Relaxed structures from a DFT study of these cases:
- a 2-atom Sb cluster on graphene
- a single Sb adatom on graphene
- a 3-atom Sb cluster on graphene
- a 4-atom Sb cluster on graphene
- a 5-atom Sb cluster on graphene
- a 6-atom Sb cluster on graphene

They can include metastable forms and reference structures, such as a clean host or a free molecule. Learned potentials proposed many of the starting structures, and made any amorphous part.

A slab (C50Sb, net moment 3 μB), relaxed in r2SCAN+rVV10:
51
Lattice="12.2745 0 0 6.1372 10.63 0 0 0 18.5" pbc="T T F"
C 0 0 2.006
C 2.455 0 2.004
C 4.91 0 2
C 7.365 0 2
C 9.819 0 2.004
C 1.227 0.709 2.005
C 3.682 0.709 2
C 6.137 0.709 1.995
C 8.592 0.709 2
C 11.047 0.709 2.005
C 1.227 2.126 2.004
C 3.682 2.126 1.995
C 6.137 2.126 1.986
C 8.592 2.126 1.995
C 11.047 2.126 2.004
C 2.455 2.835 2
C 4.91 2.835 1.986
C 7.365 2.835 1.986
C 9.82 2.835 2
C 12.274 2.835 2.005
C 2.455 4.252 2
C 4.91 4.252 1.986
C 7.365 4.252 1.986
C 9.82 4.252 2
C 12.274 4.252 2.005
C 3.682 4.961 1.995
C 6.137 4.961 1.986
C 8.592 4.961 1.995
C 11.047 4.961 2.004
C 13.502 4.961 2.004
C 3.682 6.378 2
C 6.137 6.378 1.995
C 8.592 6.378 2
C 11.047 6.378 2.005
C 13.502 6.378 2.005
C 4.91 7.087 2
C 7.365 7.087 2
C 9.819 7.087 2.004
C 12.275 7.087 2.005
C 14.729 7.087 2.004
C 4.91 8.504 2.004
C 7.365 8.504 2.004
C 9.819 8.504 2.005
C 12.274 8.504 2.005
C 14.729 8.504 2.005
C 6.137 9.213 2.005
C 8.592 9.213 2.005
C 11.047 9.213 2.004
C 13.502 9.213 2.004
C 15.957 9.213 2.005
Sb 6.145 3.549 5.609

A slab (C50Sb, net moment 3 μB), relaxed in r2SCAN+rVV10:
51
Lattice="12.2745 0 0 6.1372 10.63 0 0 0 18.5" pbc="T T F"
C 0.001 0 1.993
C 2.456 0 2.003
C 4.91 0 2.003
C 7.365 0 1.99
C 9.82 0 1.977
C 1.228 0.709 1.999
C 3.683 0.709 2.005
C 6.138 0.709 2
C 8.592 0.709 1.982
C 11.047 0.709 1.985
C 1.227 2.126 2
C 3.682 2.126 2.005
C 6.137 2.126 2.003
C 8.592 2.126 1.993
C 11.047 2.126 1.993
C 2.455 2.835 2.004
C 4.91 2.835 2.006
C 7.365 2.835 2.001
C 9.82 2.834 1.996
C 12.274 2.835 1.999
C 2.455 4.252 2.005
C 4.91 4.252 2.007
C 7.364 4.252 2.006
C 9.819 4.252 2.003
C 12.274 4.252 2.003
C 3.682 4.961 2.006
C 6.137 4.961 2.007
C 8.592 4.961 2.006
C 11.047 4.961 2.005
C 13.502 4.961 2.005
C 3.682 6.378 2.002
C 6.137 6.378 2.006
C 8.592 6.378 2.007
C 11.047 6.378 2.006
C 13.502 6.378 2.003
C 4.91 7.087 2.001
C 7.364 7.087 2.006
C 9.819 7.086 2.007
C 12.274 7.086 2.003
C 14.729 7.087 1.999
C 4.91 8.504 1.993
C 7.365 8.504 2.003
C 9.82 8.504 2.006
C 12.274 8.504 2.001
C 14.729 8.504 1.99
C 6.137 9.213 1.996
C 8.592 9.213 2.004
C 11.047 9.213 2.004
C 13.502 9.212 1.993
C 15.957 9.212 1.982
Sb 15.479 10.391 5.577

A slab (C50Sb, net moment 3 μB), relaxed in PBEsol:
51
Lattice="12.294 0 0 6.147 10.6469 0 0 0 18.5294" pbc="T T F"
C 0 0 2.009
C 2.459 0 2.007
C 4.918 0 2.003
C 7.376 0 2.003
C 9.835 0 2.007
C 1.229 0.71 2.008
C 3.688 0.71 2.003
C 6.147 0.71 1.998
C 8.606 0.71 2.003
C 11.065 0.71 2.008
C 1.229 2.129 2.007
C 3.688 2.129 1.999
C 6.147 2.129 1.99
C 8.606 2.129 1.998
C 11.065 2.129 2.007
C 2.459 2.839 2.003
C 4.917 2.839 1.99
C 7.377 2.839 1.989
C 9.835 2.839 2.003
C 12.294 2.839 2.008
C 2.459 4.259 2.003
C 4.917 4.259 1.99
C 7.377 4.259 1.989
C 9.835 4.259 2.003
C 12.294 4.259 2.008
C 3.688 4.969 1.998
C 6.147 4.969 1.989
C 8.606 4.969 1.998
C 11.065 4.969 2.007
C 13.523 4.969 2.007
C 3.688 6.388 2.003
C 6.147 6.388 1.998
C 8.606 6.388 2.003
C 11.065 6.388 2.008
C 13.523 6.388 2.008
C 4.918 7.098 2.003
C 7.376 7.098 2.003
C 9.835 7.098 2.007
C 12.294 7.098 2.009
C 14.753 7.098 2.007
C 4.918 8.518 2.007
C 7.376 8.518 2.007
C 9.835 8.518 2.008
C 12.294 8.518 2.008
C 14.753 8.518 2.008
C 6.147 9.227 2.008
C 8.606 9.227 2.008
C 11.065 9.227 2.007
C 13.523 9.227 2.007
C 15.982 9.227 2.008
Sb 6.155 3.555 5.617

A slab (C50Sb, net moment 3 μB), relaxed in rev-vdW-DF2:
51
Lattice="12.3195 0 0 6.1598 10.669 0 0 0 18.5679" pbc="T T F"
C 0 0 2.013
C 2.464 0 2.011
C 4.928 0 2.007
C 7.392 0 2.007
C 9.855 0 2.011
C 1.232 0.711 2.012
C 3.696 0.711 2.008
C 6.16 0.711 2.002
C 8.624 0.711 2.007
C 11.088 0.711 2.012
C 1.232 2.134 2.011
C 3.696 2.134 2.003
C 6.16 2.134 1.994
C 8.624 2.134 2.002
C 11.088 2.134 2.011
C 2.464 2.845 2.007
C 4.928 2.845 1.994
C 7.392 2.845 1.993
C 9.856 2.845 2.007
C 12.319 2.845 2.012
C 2.464 4.268 2.007
C 4.928 4.268 1.994
C 7.392 4.268 1.993
C 9.856 4.268 2.007
C 12.319 4.268 2.012
C 3.696 4.979 2.002
C 6.16 4.979 1.993
C 8.624 4.979 2.002
C 11.088 4.979 2.011
C 13.552 4.979 2.011
C 3.696 6.402 2.007
C 6.16 6.402 2.002
C 8.624 6.402 2.007
C 11.088 6.402 2.012
C 13.552 6.402 2.012
C 4.928 7.113 2.007
C 7.392 7.113 2.007
C 9.855 7.113 2.011
C 12.319 7.113 2.013
C 14.783 7.113 2.011
C 4.928 8.535 2.011
C 7.392 8.535 2.011
C 9.855 8.535 2.012
C 12.319 8.535 2.012
C 14.783 8.535 2.012
C 6.16 9.246 2.012
C 8.624 9.246 2.012
C 11.088 9.246 2.011
C 13.552 9.246 2.011
C 16.015 9.246 2.012
Sb 6.168 3.562 5.629

A slab (C50Sb2), relaxed in r2SCAN+rVV10:
52
Lattice="12.2745 0 0 6.1372 10.63 0 0 0 18.5" pbc="T T F"
C 0 0 1.999
C 2.455 0 2.009
C 4.91 0 1.998
C 7.364 0 1.969
C 9.82 -0.001 1.974
C 1.227 0.709 2.008
C 3.682 0.709 2.007
C 6.137 0.709 1.988
C 8.591 0.708 1.973
C 11.047 0.708 1.99
C 1.227 2.126 2.01
C 3.682 2.126 2.009
C 6.137 2.126 1.998
C 8.592 2.126 1.99
C 11.047 2.126 2.001
C 2.455 2.835 2.012
C 4.91 2.835 2.007
C 7.365 2.835 1.999
C 9.819 2.834 2.001
C 12.274 2.835 2.01
C 2.455 4.252 2.011
C 4.91 4.252 2.009
C 7.365 4.252 2.008
C 9.82 4.252 2.01
C 12.274 4.252 2.012
C 3.682 4.961 2.008
C 6.137 4.961 2.009
C 8.592 4.961 2.01
C 11.047 4.961 2.012
C 13.502 4.961 2.01
C 3.683 6.378 1.999
C 6.137 6.378 2.007
C 8.592 6.378 2.012
C 11.047 6.378 2.01
C 13.502 6.378 2.001
C 4.91 7.087 1.998
C 7.365 7.087 2.009
C 9.82 7.087 2.01
C 12.275 7.087 2.001
C 14.73 7.087 1.99
C 4.91 8.504 1.988
C 7.365 8.504 2.007
C 9.82 8.504 2.008
C 12.274 8.504 1.99
C 14.73 8.504 1.973
C 6.137 9.213 1.998
C 8.592 9.213 2.009
C 11.047 9.213 1.999
C 13.502 9.214 1.974
C 15.957 9.212 1.969
Sb 9.235 0.351 5.609
Sb 14.086 8.86 5.609

A slab (C50Sb2), relaxed in r2SCAN+rVV10:
52
Lattice="12.2745 0 0 6.1372 10.63 0 0 0 18.5" pbc="T T F"
C 0 0 1.988
C 2.456 0 1.972
C 4.91 0 1.989
C 7.365 0 2.007
C 9.819 0 2.006
C 1.228 0.709 1.975
C 3.682 0.708 1.97
C 6.137 0.709 1.998
C 8.592 0.709 2.008
C 11.047 0.709 1.997
C 1.228 2.127 1.972
C 3.682 2.125 1.975
C 6.137 2.126 1.997
C 8.592 2.126 2.008
C 11.047 2.126 1.999
C 2.454 2.835 1.974
C 4.91 2.835 1.988
C 7.365 2.835 2.006
C 9.82 2.835 2.007
C 12.275 2.835 1.99
C 2.455 4.252 1.992
C 4.91 4.252 1.999
C 7.365 4.252 2.009
C 9.82 4.252 2.01
C 12.274 4.252 2.001
C 3.682 4.96 2.001
C 6.137 4.961 2.008
C 8.592 4.961 2.012
C 11.047 4.961 2.009
C 13.502 4.961 2.001
C 3.682 6.378 2.01
C 6.137 6.378 2.01
C 8.592 6.378 2.01
C 11.047 6.378 2.01
C 13.502 6.378 2.009
C 4.91 7.087 2.01
C 7.365 7.087 2.009
C 9.82 7.087 2.009
C 12.274 7.087 2.01
C 14.729 7.086 2.011
C 4.91 8.504 2.007
C 7.365 8.504 2
C 9.82 8.504 2
C 12.274 8.504 2.008
C 14.729 8.504 2.011
C 6.137 9.213 1.998
C 8.592 9.213 1.99
C 11.047 9.213 1.999
C 13.502 9.213 2.009
C 15.957 9.213 2.009
Sb 1.545 0.566 5.619
Sb 3.403 2.209 5.624

A slab (C50Sb2), relaxed in PBEsol:
52
Lattice="12.294 0 0 6.147 10.6469 0 0 0 18.5294" pbc="T T F"
C 0 0 2.002
C 2.459 0 2.012
C 4.918 0 2.001
C 7.376 0 1.972
C 9.835 -0.001 1.977
C 1.23 0.71 2.011
C 3.688 0.71 2.01
C 6.147 0.71 1.991
C 8.605 0.709 1.977
C 11.065 0.709 1.993
C 1.229 2.129 2.014
C 3.688 2.129 2.012
C 6.147 2.129 2.001
C 8.605 2.129 1.993
C 11.065 2.129 2.004
C 2.459 2.839 2.015
C 4.918 2.839 2.01
C 7.376 2.839 2.002
C 9.835 2.839 2.004
C 12.294 2.839 2.013
C 2.459 4.259 2.014
C 4.918 4.259 2.012
C 7.376 4.259 2.011
C 9.835 4.259 2.013
C 12.294 4.259 2.015
C 3.688 4.969 2.011
C 6.147 4.969 2.012
C 8.606 4.968 2.014
C 11.065 4.968 2.015
C 13.523 4.969 2.013
C 3.689 6.388 2.002
C 6.147 6.388 2.01
C 8.606 6.388 2.015
C 11.065 6.388 2.013
C 13.524 6.388 2.004
C 4.918 7.098 2.001
C 7.376 7.098 2.012
C 9.835 7.098 2.014
C 12.294 7.098 2.004
C 14.753 7.098 1.993
C 4.918 8.518 1.991
C 7.376 8.518 2.01
C 9.835 8.518 2.011
C 12.294 8.518 1.993
C 14.754 8.518 1.977
C 6.147 9.227 2.001
C 8.606 9.227 2.012
C 11.065 9.228 2.002
C 13.523 9.228 1.977
C 15.983 9.227 1.972
Sb 9.25 0.352 5.618
Sb 14.109 8.874 5.617

A slab (C50Sb2), relaxed in rev-vdW-DF2:
52
Lattice="12.3195 0 0 6.1598 10.669 0 0 0 18.5679" pbc="T T F"
C 0 0 2.006
C 2.464 0 2.017
C 4.928 0 2.006
C 7.391 0 1.976
C 1.232 0.711 2.015
C 3.696 0.711 2.015
C 6.16 0.711 1.995
C 8.623 0.711 1.98
C 11.088 0.711 1.997
C 1.232 2.134 2.018
C 3.696 2.134 2.017
C 6.16 2.134 2.006
C 8.623 2.134 1.997
C 11.087 2.134 2.007
C 2.464 2.845 2.02
C 4.928 2.845 2.015
C 7.391 2.845 2.006
C 9.855 2.845 2.007
C 12.319 2.845 2.017
C 2.464 4.268 2.018
C 4.928 4.268 2.017
C 7.392 4.268 2.015
C 9.856 4.267 2.017
C 12.319 4.268 2.019
C 3.696 4.979 2.015
C 6.16 4.979 2.017
C 8.624 4.979 2.018
C 11.088 4.979 2.019
C 13.552 4.979 2.017
C 3.696 6.402 2.006
C 6.16 6.402 2.015
C 8.624 6.401 2.02
C 11.088 6.402 2.017
C 13.552 6.402 2.007
C 4.928 7.113 2.006
C 7.392 7.113 2.017
C 9.856 7.113 2.018
C 12.32 7.113 2.007
C 14.784 7.113 1.997
C 4.928 8.535 1.995
C 7.392 8.535 2.015
C 9.856 8.535 2.015
C 12.319 8.536 1.997
C 14.784 8.536 1.98
C 6.16 9.246 2.006
C 8.624 9.247 2.017
C 11.088 9.247 2.006
C 13.551 9.248 1.98
C 16.016 9.246 1.976
C 16.016 10.668 1.98
Sb 9.271 0.357 5.639
Sb 14.136 8.887 5.639

A slab (C50Sb3, net moment 1 μB), relaxed in r2SCAN+rVV10:
53
Lattice="12.2745 0 0 6.1372 10.63 0 0 0 18.5" pbc="T T F"
C -0.001 -0.001 2.008
C 2.454 0 2.011
C 4.909 -0.001 2.002
C 7.364 0 1.991
C 9.819 0 1.998
C 1.228 0.709 2.01
C 3.683 0.709 2.007
C 6.138 0.709 1.989
C 8.593 0.709 1.986
C 11.048 0.709 1.998
C 1.227 2.126 2.008
C 3.682 2.126 2.007
C 6.137 2.125 1.982
C 8.591 2.125 1.973
C 11.046 2.125 1.988
C 2.456 2.835 2.011
C 4.911 2.835 1.997
C 7.365 2.834 1.969
C 9.82 2.835 1.977
C 12.275 2.835 1.999
C 2.454 4.252 2.012
C 4.909 4.251 2.001
C 7.364 4.251 1.977
C 9.819 4.252 1.972
C 12.273 4.251 2.001
C 3.683 4.961 2.011
C 6.137 4.961 1.993
C 8.594 4.961 1.974
C 11.048 4.961 1.989
C 13.502 4.961 2.011
C 3.681 6.378 2.014
C 6.136 6.377 2.003
C 8.592 6.378 1.993
C 11.046 6.378 2
C 13.501 6.378 2.011
C 4.91 7.087 2.012
C 7.366 7.087 2.003
C 9.821 7.087 2.001
C 12.275 7.087 2.008
C 14.73 7.087 2.014
C 4.909 8.504 2.012
C 7.364 8.504 2.011
C 9.819 8.504 2.008
C 12.274 8.504 2.007
C 14.729 8.504 2.01
C 6.138 9.213 2.012
C 8.593 9.213 2.011
C 11.048 9.213 2.007
C 13.503 9.213 2.004
C 15.958 9.213 2.008
Sb 7.588 4.429 5.53
Sb 9.981 3.211 5.625
Sb 7.543 1.714 5.68

A slab (C50Sb3, net moment 1 μB), relaxed in r2SCAN+rVV10:
53
Lattice="12.2745 0 0 6.1372 10.63 0 0 0 18.5" pbc="T T F"
C 0.001 0 1.967
C 2.454 0 1.967
C 4.91 0 1.996
C 7.365 0 2.011
C 9.82 0 1.996
C 1.228 0.708 1.955
C 3.683 0.709 1.98
C 6.137 0.709 2.006
C 8.592 0.709 2.007
C 11.047 0.709 1.98
C 1.228 2.125 1.97
C 3.683 2.126 1.986
C 6.137 2.126 2.008
C 8.592 2.126 2.009
C 11.047 2.126 1.986
C 2.456 2.835 1.984
C 4.91 2.834 2.003
C 7.365 2.835 2.013
C 9.82 2.834 2.004
C 12.274 2.835 1.984
C 2.455 4.252 2
C 4.91 4.252 2.01
C 7.365 4.252 2.014
C 9.819 4.252 2.011
C 12.274 4.252 2.001
C 3.683 4.961 2.01
C 6.137 4.961 2.013
C 8.592 4.961 2.014
C 11.047 4.961 2.01
C 13.502 4.961 2.005
C 3.682 6.378 2.013
C 6.137 6.378 2.009
C 8.592 6.378 2.009
C 11.047 6.378 2.014
C 13.502 6.378 2.015
C 4.91 7.087 2.008
C 7.365 7.087 2.002
C 9.819 7.087 2.009
C 12.274 7.087 2.016
C 14.729 7.087 2.015
C 4.91 8.504 1.998
C 7.365 8.504 1.985
C 9.819 8.504 1.998
C 12.274 8.504 2.014
C 14.729 8.504 2.014
C 6.137 9.212 1.98
C 8.592 9.212 1.98
C 11.047 9.213 2.004
C 13.502 9.213 2.014
C 15.957 9.213 2.004
Sb 13.453 2.533 5.497
Sb 12.052 0.227 5.665
Sb 2.641 0.265 5.673

A slab (C50Sb3, net moment 1 μB), relaxed in r2SCAN+rVV10:
53
Lattice="12.2745 0 0 6.1372 10.63 0 0 0 18.5" pbc="T T F"
C 0 0 2.014
C 2.455 0.001 2.011
C 4.91 0 2.004
C 7.365 0 2.002
C 9.82 0 2.009
C 1.227 0.709 2.013
C 3.682 0.709 2.005
C 6.137 0.709 1.993
C 8.592 0.709 1.999
C 11.047 0.708 2.01
C 1.228 2.127 2.012
C 3.683 2.126 1.999
C 6.137 2.126 1.977
C 8.593 2.126 1.982
C 11.047 2.126 2.004
C 2.455 2.835 2.007
C 4.91 2.833 1.981
C 7.365 2.835 1.969
C 9.82 2.835 1.988
C 12.274 2.835 2.009
C 2.455 4.252 2.006
C 4.91 4.251 1.983
C 7.365 4.252 1.959
C 9.819 4.252 1.984
C 12.274 4.252 2.008
C 3.682 4.96 1.998
C 6.138 4.96 1.972
C 8.592 4.961 1.972
C 11.046 4.96 2
C 13.502 4.96 2.012
C 3.682 6.378 2.004
C 6.138 6.379 1.987
C 8.592 6.379 1.985
C 11.047 6.378 2.006
C 13.502 6.378 2.014
C 4.909 7.086 2.001
C 7.365 7.087 1.991
C 9.819 7.087 2
C 12.274 7.086 2.013
C 14.729 7.087 2.013
C 4.91 8.504 2.01
C 7.365 8.505 2.005
C 9.819 8.504 2.008
C 12.274 8.504 2.013
C 14.729 8.504 2.014
C 6.137 9.213 2.011
C 8.592 9.213 2.009
C 11.046 9.213 2.01
C 13.501 9.213 2.012
C 15.957 9.213 2.013
Sb 5.697 4.959 5.51
Sb 6.976 2.589 5.647
Sb 8.399 5.075 5.696

A slab (C50Sb3, net moment 1 μB), relaxed in r2SCAN+rVV10:
53
Lattice="12.2745 0 0 6.1372 10.63 0 0 0 18.5" pbc="T T F"
C 0 0 2.007
C 2.455 0 2.009
C 4.91 0 2.012
C 7.364 0 2.012
C 9.819 0 2.01
C 1.227 0.709 2.004
C 3.682 0.708 2.009
C 6.137 0.709 2.013
C 8.592 0.709 2.011
C 11.047 0.709 2.005
C 1.227 2.126 1.989
C 3.682 2.126 2.003
C 6.137 2.126 2.012
C 8.592 2.127 2.007
C 11.047 2.126 1.993
C 2.455 2.834 1.989
C 4.909 2.835 2.006
C 7.364 2.835 2.01
C 9.819 2.835 1.996
C 12.274 2.834 1.978
C 2.454 4.252 1.977
C 4.91 4.252 2.003
C 7.365 4.253 2.008
C 9.82 4.252 1.989
C 12.275 4.252 1.962
C 3.682 4.96 1.991
C 6.137 4.96 2.009
C 8.592 4.961 2.001
C 11.047 4.961 1.974
C 13.502 4.961 1.962
C 3.683 6.378 1.995
C 6.138 6.378 2.01
C 8.592 6.378 2.005
C 11.047 6.378 1.985
C 13.502 6.378 1.976
C 4.91 7.087 2.007
C 7.365 7.086 2.011
C 9.82 7.086 2.001
C 12.274 7.087 1.986
C 14.73 7.087 1.99
C 4.91 8.504 2.01
C 7.365 8.504 2.012
C 9.82 8.504 2.008
C 12.275 8.504 2.002
C 14.73 8.505 2.003
C 6.137 9.213 2.012
C 8.592 9.213 2.012
C 11.047 9.212 2.009
C 13.502 9.213 2.006
C 15.957 9.213 2.009
Sb 11.712 4.173 5.617
Sb 14.021 5.566 5.574
Sb 12.557 5.775 7.842

A slab (C50Sb3, net moment 1 μB), relaxed in r2SCAN+rVV10:
53
Lattice="12.2745 0 0 6.1372 10.63 0 0 0 18.5" pbc="T T F"
C 0 0 2.006
C 2.455 0 2.01
C 4.91 0 1.992
C 7.365 0 1.967
C 9.819 0 1.982
C 1.227 0.709 2.01
C 3.682 0.709 2.002
C 6.137 0.709 1.973
C 8.592 0.709 1.967
C 11.047 0.709 1.996
C 1.227 2.126 2.011
C 3.682 2.126 2.001
C 6.137 2.126 1.973
C 8.592 2.126 1.974
C 11.047 2.126 1.999
C 2.455 2.835 2.009
C 4.91 2.835 1.99
C 7.365 2.835 1.974
C 9.819 2.835 1.992
C 12.274 2.835 2.009
C 2.455 4.252 2.011
C 4.91 4.252 2
C 7.365 4.252 1.992
C 9.819 4.252 2.003
C 12.274 4.252 2.012
C 3.682 4.961 2.008
C 6.137 4.961 2.001
C 8.592 4.961 2.002
C 11.047 4.961 2.011
C 13.502 4.961 2.013
C 3.682 6.378 2.007
C 6.137 6.378 2.009
C 8.592 6.378 2.011
C 11.047 6.378 2.013
C 13.502 6.378 2.01
C 4.91 7.087 2.007
C 7.365 7.087 2.011
C 9.82 7.087 2.013
C 12.275 7.087 2.01
C 14.73 7.087 2.004
C 4.91 8.504 2.003
C 7.365 8.504 2.013
C 9.82 8.504 2.012
C 12.275 8.505 2
C 14.73 8.504 1.99
C 6.137 9.213 2.008
C 8.592 9.213 2.013
C 11.047 9.213 2.002
C 13.502 9.213 1.982
C 15.957 9.213 1.991
Sb 6.784 2.007 5.626
Sb 14.222 10.086 5.554
Sb 6.838 0.365 7.774

A slab (C50Sb3, net moment 1 μB), relaxed in PBEsol:
53
Lattice="12.294 0 0 6.147 10.6469 0 0 0 18.5294" pbc="T T F"
C 0 0 1.993
C 2.458 0 1.993
C 4.918 0 2.004
C 7.376 0 2.009
C 9.835 0 2.003
C 1.229 0.709 1.986
C 3.689 0.71 1.998
C 6.147 0.71 2.007
C 8.606 0.71 2.007
C 11.064 0.71 1.997
C 1.229 2.128 1.996
C 3.689 2.129 1.998
C 6.147 2.13 2.007
C 8.605 2.13 2.006
C 11.063 2.129 1.997
C 2.46 2.839 2
C 4.918 2.839 2.004
C 7.376 2.839 2.009
C 9.835 2.839 2.004
C 12.293 2.839 2
C 2.459 4.259 2.004
C 4.918 4.259 2.006
C 7.376 4.259 2.008
C 9.835 4.259 2.007
C 12.294 4.259 2.004
C 3.689 4.969 2.007
C 6.147 4.969 2.007
C 8.606 4.969 2.007
C 11.064 4.969 2.007
C 13.523 4.969 2.006
C 3.688 6.388 2.008
C 6.147 6.388 2.004
C 8.606 6.388 2.004
C 11.065 6.388 2.008
C 13.523 6.389 2.01
C 4.918 7.098 2.004
C 7.376 7.098 1.999
C 9.835 7.098 2.005
C 12.294 7.098 2.01
C 14.753 7.098 2.01
C 4.918 8.518 2
C 7.376 8.517 1.991
C 9.835 8.517 2.001
C 12.294 8.518 2.01
C 14.753 8.518 2.01
C 6.147 9.226 1.992
C 8.606 9.226 1.992
C 11.064 9.227 2.006
C 13.523 9.227 2.01
C 15.982 9.227 2.005
Sb 13.506 2.527 5.486
Sb 12.107 0.235 5.703
Sb 2.668 0.27 5.708

A slab (C50Sb3, net moment 1 μB), relaxed in rev-vdW-DF2:
53
Lattice="12.3195 0 0 6.1598 10.669 0 0 0 18.5679" pbc="T T F"
C 0.001 0 1.98
C 2.463 0 1.98
C 4.928 0 2.004
C 7.392 0 2.018
C 9.856 0 2.003
C 1.232 0.711 1.967
C 3.697 0.712 1.989
C 6.16 0.711 2.014
C 8.624 0.711 2.014
C 11.087 0.712 1.989
C 1.232 2.132 1.979
C 3.697 2.134 1.991
C 6.16 2.134 2.015
C 8.624 2.134 2.015
C 11.087 2.134 1.991
C 2.465 2.845 1.99
C 4.928 2.845 2.009
C 7.392 2.845 2.02
C 9.855 2.845 2.009
C 12.318 2.845 1.99
C 2.464 4.268 2.004
C 4.928 4.268 2.016
C 7.392 4.268 2.021
C 9.855 4.268 2.016
C 12.319 4.268 2.004
C 3.696 4.979 2.015
C 6.16 4.979 2.021
C 8.624 4.979 2.021
C 11.087 4.979 2.015
C 13.552 4.979 2.009
C 3.696 6.402 2.02
C 6.16 6.402 2.017
C 8.623 6.401 2.017
C 11.087 6.402 2.02
C 13.552 6.402 2.02
C 4.928 7.113 2.016
C 7.392 7.113 2.011
C 9.855 7.113 2.016
C 12.319 7.113 2.022
C 14.784 7.113 2.021
C 4.928 8.535 2.006
C 7.392 8.535 1.995
C 9.855 8.535 2.007
C 12.319 8.535 2.021
C 14.784 8.536 2.021
C 6.16 9.246 1.99
C 8.624 9.246 1.99
C 11.087 9.247 2.012
C 13.551 9.247 2.021
C 16.016 9.247 2.011
Sb 13.498 2.497 5.488
Sb 2.649 0.219 5.679
Sb 12.083 0.184 5.671

A slab (C50Sb3, net moment 1 μB), relaxed in PBEsol:
53
Lattice="12.294 0 0 6.147 10.6469 0 0 0 18.5294" pbc="T T F"
C 0 0 2.007
C 2.459 0 2.008
C 4.918 0.001 2.011
C 7.377 0 2.011
C 9.836 0 2.01
C 1.23 0.71 2.004
C 3.688 0.711 2.008
C 6.147 0.709 2.011
C 8.607 0.709 2.01
C 11.066 0.71 2.006
C 1.23 2.129 1.994
C 3.688 2.13 2.004
C 6.147 2.129 2.01
C 8.606 2.129 2.008
C 11.065 2.13 1.998
C 2.459 2.84 1.994
C 4.918 2.839 2.006
C 7.377 2.839 2.009
C 9.836 2.839 2
C 12.295 2.84 1.989
C 2.46 4.259 1.988
C 4.918 4.259 2.005
C 7.376 4.258 2.008
C 9.834 4.259 1.996
C 12.293 4.259 1.981
C 3.689 4.969 1.998
C 6.147 4.969 2.009
C 8.605 4.969 2.003
C 11.063 4.969 1.988
C 13.523 4.967 1.981
C 3.688 6.389 2.001
C 6.147 6.389 2.009
C 8.605 6.388 2.005
C 11.063 6.389 1.994
C 13.522 6.387 1.991
C 4.917 7.098 2.008
C 7.376 7.098 2.01
C 9.834 7.099 2.003
C 12.293 7.098 1.995
C 14.752 7.098 2
C 4.917 8.518 2.01
C 7.376 8.518 2.011
C 9.835 8.518 2.008
C 12.293 8.517 2.004
C 14.753 8.517 2.006
C 6.147 9.227 2.011
C 8.606 9.228 2.011
C 11.065 9.228 2.008
C 13.523 9.227 2.007
C 15.982 9.227 2.01
Sb 11.734 4.188 5.724
Sb 14.036 5.58 5.673
Sb 12.576 5.801 7.934

A slab (C50Sb3, net moment 1 μB), relaxed in rev-vdW-DF2:
53
Lattice="12.3195 0 0 6.1598 10.669 0 0 0 18.5679" pbc="T T F"
C 0 0 2.015
C 2.464 0 2.018
C 4.928 0.001 2.02
C 7.392 0 2.02
C 9.857 0 2.018
C 1.232 0.711 2.011
C 3.696 0.712 2.017
C 6.16 0.711 2.021
C 8.624 0.711 2.019
C 11.088 0.712 2.012
C 1.232 2.134 1.995
C 3.696 2.135 2.01
C 6.16 2.133 2.02
C 8.624 2.133 2.015
C 11.088 2.135 1.999
C 2.464 2.846 1.995
C 4.928 2.845 2.014
C 7.393 2.844 2.018
C 9.856 2.845 2.002
C 12.321 2.846 1.983
C 2.465 4.268 1.982
C 4.928 4.268 2.01
C 7.392 4.267 2.016
C 9.855 4.268 1.995
C 12.318 4.268 1.969
C 3.697 4.979 1.997
C 6.16 4.979 2.016
C 8.623 4.979 2.009
C 11.086 4.979 1.981
C 13.551 4.977 1.968
C 3.695 6.402 2.001
C 6.16 6.402 2.017
C 8.623 6.402 2.013
C 11.086 6.402 1.992
C 13.55 6.4 1.982
C 4.927 7.113 2.014
C 7.392 7.113 2.019
C 9.855 7.114 2.008
C 12.319 7.112 1.993
C 14.782 7.112 1.997
C 4.927 8.535 2.018
C 7.391 8.536 2.021
C 9.856 8.536 2.017
C 12.319 8.535 2.01
C 14.783 8.535 2.011
C 6.159 9.246 2.02
C 8.623 9.247 2.02
C 11.088 9.247 2.017
C 13.551 9.246 2.014
C 16.015 9.247 2.017
Sb 11.75 4.186 5.633
Sb 14.07 5.591 5.589
Sb 12.592 5.825 7.859

A slab (C50Sb4), relaxed in r2SCAN+rVV10:
54
Lattice="12.2745 0 0 6.1372 10.63 0 0 0 18.5" pbc="T T F"
C 0 0 2.02
C 2.455 0 2.01
C 4.91 0 2.004
C 7.365 0 2.011
C 9.82 0 2.02
C 1.227 0.709 2.009
C 3.682 0.709 1.997
C 6.137 0.709 2.002
C 8.592 0.709 2.015
C 11.047 0.709 2.019
C 1.228 2.126 1.993
C 3.683 2.126 1.974
C 6.137 2.126 1.989
C 8.592 2.126 2.012
C 11.047 2.126 2.012
C 2.455 2.835 1.971
C 4.91 2.834 1.97
C 7.365 2.835 2.002
C 9.819 2.835 2.012
C 12.275 2.835 1.995
C 2.456 4.252 1.958
C 4.91 4.252 1.965
C 7.365 4.252 2.003
C 9.82 4.252 2.009
C 12.274 4.252 1.983
C 3.682 4.961 1.959
C 6.137 4.961 1.99
C 8.592 4.961 2.011
C 11.047 4.96 1.999
C 13.503 4.96 1.967
C 3.682 6.378 1.979
C 6.137 6.378 2.004
C 8.592 6.378 2.015
C 11.047 6.378 2.003
C 13.502 6.378 1.975
C 4.91 7.087 2
C 7.365 7.087 2.017
C 9.82 7.087 2.014
C 12.274 7.087 1.995
C 14.729 7.087 1.983
C 4.91 8.504 2.014
C 7.365 8.504 2.021
C 9.82 8.504 2.016
C 12.274 8.505 2.005
C 14.729 8.504 2.004
C 6.137 9.213 2.021
C 8.592 9.213 2.019
C 11.047 9.213 2.011
C 13.502 9.213 2.007
C 15.957 9.212 2.016
Sb 4.577 3.678 5.521
Sb 13.356 5.315 5.497
Sb 3.642 6.242 6.014
Sb 2.032 2.805 6.184
